Relaxed structures from a DFT study of CHNH adsorbed on Al/Rh-terminated RhAl(110)

They can include metastable forms and reference structures, such as a clean host or a free molecule. Learned potentials proposed many of the starting structures, and made any amorphous part.

A slab (Al32CH2NRh32), relaxed in rev-vdW-DF2 with the first 32 atoms held:
68
Lattice="10.3569 0 0 -3.4523 9.7646 0 0 0 22.5" pbc="T T F"
Rh 0.863 1.221 6
Al 3.452 1.221 6
Rh 6.042 1.221 6
Al 8.631 1.221 6
Al 0 3.662 6
Rh 2.589 3.662 6
Al 5.178 3.662 6
Rh 7.768 3.662 6
Rh -0.863 6.103 6
Al 1.726 6.103 6
Rh 4.315 6.103 6
Al 6.905 6.103 6
Al -1.726 8.544 6
Rh 0.863 8.544 6
Al 3.452 8.544 6
Rh 6.042 8.544 6
Al 0 0 8.114
Rh 2.589 0 8.114
Al 5.178 0 8.114
Rh 7.768 0 8.114
Rh -0.863 2.441 8.114
Al 1.726 2.441 8.114
Rh 4.315 2.441 8.114
Al 6.905 2.441 8.114
Al -1.726 4.882 8.114
Rh 0.863 4.882 8.114
Al 3.452 4.882 8.114
Rh 6.042 4.882 8.114
Rh -2.589 7.324 8.114
Al 0 7.324 8.114
Rh 2.589 7.324 8.114
Al 5.179 7.324 8.114
Rh 0.848 1.228 10.176
Al 3.448 1.217 10.224
Rh 6.051 1.217 10.178
Rh 2.581 3.683 10.226
Al 5.186 3.656 10.244
Rh 7.779 3.658 10.187
Rh -0.851 6.087 10.213
Rh 4.291 6.104 10.213
Al 6.896 6.101 10.236
Al -1.738 8.547 10.242
Rh 6.03 8.544 10.185
Rh 0.873 8.551 10.176
Al 3.463 8.561 10.219
Al 8.63 1.224 10.255
Al 0.002 3.671 10.269
Al 1.729 6.106 10.259
Rh 2.562 0.018 12.24
Rh 4.317 2.389 12.226
Rh 6.063 4.882 12.241
Rh 7.718 7.325 12.247
Rh 4.292 9.749 12.249
Rh -0.854 2.458 12.268
Rh 2.494 7.351 12.326
Al 1.72 2.427 12.362
Al 6.894 2.438 12.415
Rh 0.837 5.017 12.369
Al -0.11 7.409 12.388
Al 6.882 9.754 12.422
Al 3.577 4.775 12.538
Al 8.622 4.894 12.463
Al 5.118 7.295 12.453
Al 1.697 9.754 12.471
N 2.373 5.04 14.048
C 1.899 6.313 13.964
H 1.322 6.668 14.834
H 2.144 4.48 14.879

A slab (Al32CH2NRh32), relaxed in rev-vdW-DF2 with the first 32 atoms held:
68
Lattice="10.3569 0 0 -3.4523 9.7646 0 0 0 22.5" pbc="T T F"
Rh 0.863 1.221 6
Al 3.452 1.221 6
Rh 6.042 1.221 6
Al 8.631 1.221 6
Al 0 3.662 6
Rh 2.589 3.662 6
Al 5.178 3.662 6
Rh 7.768 3.662 6
Rh -0.863 6.103 6
Al 1.726 6.103 6
Rh 4.315 6.103 6
Al 6.905 6.103 6
Al -1.726 8.544 6
Rh 0.863 8.544 6
Al 3.452 8.544 6
Rh 6.042 8.544 6
Al 0 0 8.114
Rh 2.589 0 8.114
Al 5.178 0 8.114
Rh 7.768 0 8.114
Rh -0.863 2.441 8.114
Al 1.726 2.441 8.114
Rh 4.315 2.441 8.114
Al 6.905 2.441 8.114
Al -1.726 4.882 8.114
Rh 0.863 4.882 8.114
Al 3.452 4.882 8.114
Rh 6.042 4.882 8.114
Rh -2.589 7.324 8.114
Al 0 7.324 8.114
Rh 2.589 7.324 8.114
Al 5.179 7.324 8.114
Rh 0.858 1.226 10.185
Rh 6.014 1.226 10.22
Al 8.627 1.219 10.233
Al 0 3.666 10.244
Rh 2.614 3.652 10.186
Al 5.184 3.674 10.243
Rh 7.764 3.663 10.184
Rh -0.869 6.106 10.182
Al 1.72 6.097 10.232
Rh 4.319 6.101 10.182
Al 6.906 6.104 10.247
Al -1.727 8.541 10.248
Al 3.454 8.544 10.244
Rh 6.051 8.538 10.179
Rh 0.869 8.556 10.21
Al 3.452 1.217 10.264
Rh 2.559 0.002 12.239
Rh 7.784 0.002 12.224
Rh 9.476 2.441 12.249
Rh 0.852 4.889 12.241
Rh 2.587 7.294 12.235
Rh 6.042 4.886 12.253
Rh 7.761 7.32 12.261
Al 6.891 2.436 12.384
Al 1.673 2.469 12.414
Rh 4.226 2.469 12.369
Al -1.725 4.885 12.443
Al 3.435 4.885 12.438
Al -0.009 7.314 12.42
Al 5.174 7.328 12.422
Al 6.895 9.76 12.439
Al 1.784 9.682 12.62
C 4.507 1.812 14.244
N 4.916 0.581 14.431
H 4.273 2.415 15.138
H 5.017 0.217 15.386

A slab (Al32CH2NRh32), relaxed in rev-vdW-DF2 with the first 32 atoms held:
68
Lattice="10.3569 0 0 -3.4523 9.7646 0 0 0 22.5" pbc="T T F"
Rh 0.863 1.221 6
Al 3.452 1.221 6
Rh 6.042 1.221 6
Al 8.631 1.221 6
Al 0 3.662 6
Rh 2.589 3.662 6
Al 5.178 3.662 6
Rh 7.768 3.662 6
Rh -0.863 6.103 6
Al 1.726 6.103 6
Rh 4.315 6.103 6
Al 6.905 6.103 6
Al -1.726 8.544 6
Rh 0.863 8.544 6
Al 3.452 8.544 6
Rh 6.042 8.544 6
Al 0 0 8.114
Rh 2.589 0 8.114
Al 5.178 0 8.114
Rh 7.768 0 8.114
Rh -0.863 2.441 8.114
Al 1.726 2.441 8.114
Rh 4.315 2.441 8.114
Al 6.905 2.441 8.114
Al -1.726 4.882 8.114
Rh 0.863 4.882 8.114
Al 3.452 4.882 8.114
Rh 6.042 4.882 8.114
Rh -2.589 7.324 8.114
Al 0 7.324 8.114
Rh 2.589 7.324 8.114
Al 5.179 7.324 8.114
Rh 0.833 1.231 10.192
Al 3.454 1.219 10.242
Rh 6.044 1.219 10.188
Rh 7.788 3.636 10.193
Rh 2.567 3.683 10.197
Al 5.179 3.662 10.241
Rh -0.837 6.089 10.196
Rh 4.311 6.108 10.185
Al 6.902 6.104 10.242
Al -1.725 8.544 10.241
Rh 0.87 8.541 10.185
Rh 6.04 8.546 10.188
Al 8.62 1.204 10.253
Al 0.003 3.666 10.264
Al 1.735 6.116 10.268
Al 3.455 8.547 10.255
Rh 4.326 2.448 12.244
Rh 6.025 4.881 12.242
Rh -2.585 7.335 12.244
Rh -0.858 9.748 12.242
Rh 7.779 0.015 12.267
Rh 2.596 7.332 12.268
Al 5.178 0.013 12.436
Al 1.788 2.382 12.364
Rh -0.813 2.509 12.396
Rh 0.839 4.848 12.369
Al 3.45 4.884 12.433
Al 8.556 4.92 12.365
Al 0.003 7.322 12.432
Al 5.192 7.328 12.436
Al 0.003 0.008 12.455
Al 6.912 2.447 12.456
C -0.369 3.137 14.272
N 0.378 4.196 14.341
H -0.704 2.66 15.21
H 0.648 4.575 15.255

A slab (Al32CH2NRh32), relaxed in rev-vdW-DF2 with the first 32 atoms held:
68
Lattice="10.3569 0 0 -3.4523 9.7646 0 0 0 22.5" pbc="T T F"
Rh 0.863 1.221 6
Al 3.452 1.221 6
Rh 6.042 1.221 6
Al 8.631 1.221 6
Al 0 3.662 6
Rh 2.589 3.662 6
Al 5.178 3.662 6
Rh 7.768 3.662 6
Rh -0.863 6.103 6
Al 1.726 6.103 6
Rh 4.315 6.103 6
Al 6.905 6.103 6
Al -1.726 8.544 6
Rh 0.863 8.544 6
Al 3.452 8.544 6
Rh 6.042 8.544 6
Al 0 0 8.114
Rh 2.589 0 8.114
Al 5.178 0 8.114
Rh 7.768 0 8.114
Rh -0.863 2.441 8.114
Al 1.726 2.441 8.114
Rh 4.315 2.441 8.114
Al 6.905 2.441 8.114
Al -1.726 4.882 8.114
Rh 0.863 4.882 8.114
Al 3.452 4.882 8.114
Rh 6.042 4.882 8.114
Rh -2.589 7.324 8.114
Al 0 7.324 8.114
Rh 2.589 7.324 8.114
Al 5.179 7.324 8.114
Rh 0.874 1.223 10.198
Al 3.45 1.219 10.242
Rh 6.029 1.232 10.204
Al 8.637 1.214 10.237
Al 0.004 3.664 10.232
Rh 7.777 3.653 10.177
Rh -0.875 6.112 10.17
Al 1.727 6.1 10.23
Rh 4.318 6.086 10.207
Al 6.909 6.103 10.241
Al -1.73 8.535 10.232
Rh 0.871 8.541 10.171
Al 3.463 8.545 10.233
Rh 6.047 8.541 10.185
Rh 2.607 3.646 10.265
Al 5.176 3.659 10.262
Rh -0.851 2.433 12.243
Rh 0.828 4.911 12.212
Rh 6.106 4.866 12.232
Rh 2.597 7.337 12.23
Rh -0.845 9.714 12.211
Rh 4.34 9.754 12.245
Rh 4.452 2.317 12.343
Rh -2.587 7.321 12.255
Al 6.977 2.419 12.432
Al -1.711 4.886 12.436
Al 0 7.315 12.429
Al 5.193 7.325 12.434
Al 1.77 9.7 12.428
Al -3.44 9.757 12.447
Al 1.669 2.451 12.496
Al 3.431 4.983 12.504
N 2.965 2.588 13.964
C 3.788 3.682 13.981
H 3.093 1.896 14.713
H 4.486 3.74 14.826

A slab (Al32CH2NRh32), relaxed in rev-vdW-DF2 with the first 32 atoms held:
68
Lattice="10.3569 0 0 -3.4523 9.7646 0 0 0 22.5" pbc="T T F"
Rh 0.863 1.221 6
Al 3.452 1.221 6
Rh 6.042 1.221 6
Al 8.631 1.221 6
Al 0 3.662 6
Rh 2.589 3.662 6
Al 5.178 3.662 6
Rh 7.768 3.662 6
Rh -0.863 6.103 6
Al 1.726 6.103 6
Rh 4.315 6.103 6
Al 6.905 6.103 6
Al -1.726 8.544 6
Rh 0.863 8.544 6
Al 3.452 8.544 6
Rh 6.042 8.544 6
Al 0 0 8.114
Rh 2.589 0 8.114
Al 5.178 0 8.114
Rh 7.768 0 8.114
Rh -0.863 2.441 8.114
Al 1.726 2.441 8.114
Rh 4.315 2.441 8.114
Al 6.905 2.441 8.114
Al -1.726 4.882 8.114
Rh 0.863 4.882 8.114
Al 3.452 4.882 8.114
Rh 6.042 4.882 8.114
Rh -2.589 7.324 8.114
Al 0 7.324 8.114
Rh 2.589 7.324 8.114
Al 5.179 7.324 8.114
Rh 0.885 1.2 10.197
Rh 6.022 1.246 10.193
Al 8.631 1.22 10.241
Al -0.002 3.664 10.242
Rh 2.619 3.651 10.193
Rh 7.765 3.663 10.188
Rh -0.87 6.106 10.185
Al 1.725 6.103 10.241
Rh 4.317 6.101 10.188
Al 3.455 8.543 10.242
Rh 6.047 8.538 10.185
Rh 0.836 8.558 10.197
Al 3.449 1.216 10.264
Al 5.19 3.678 10.253
Al 6.902 6.099 10.255
Al -1.735 8.531 10.268
Rh 7.785 0.001 12.242
Rh 9.484 2.433 12.244
Rh 0.859 4.899 12.242
Rh 2.586 7.311 12.244
Rh 6.031 4.867 12.267
Rh 7.761 7.314 12.268
Rh 2.615 0.034 12.37
Rh 4.267 2.372 12.398
Al 1.665 2.499 12.364
Al 8.631 4.869 12.436
Al -0.003 7.325 12.432
Al 5.166 7.319 12.436
Al 1.802 9.726 12.365
Al -3.45 9.763 12.432
Al 6.897 2.436 12.456
Al 3.449 4.874 12.455
N 3.069 0.691 14.341
C 3.817 1.75 14.276
H 4.149 2.226 15.214
H 2.796 0.311 15.255
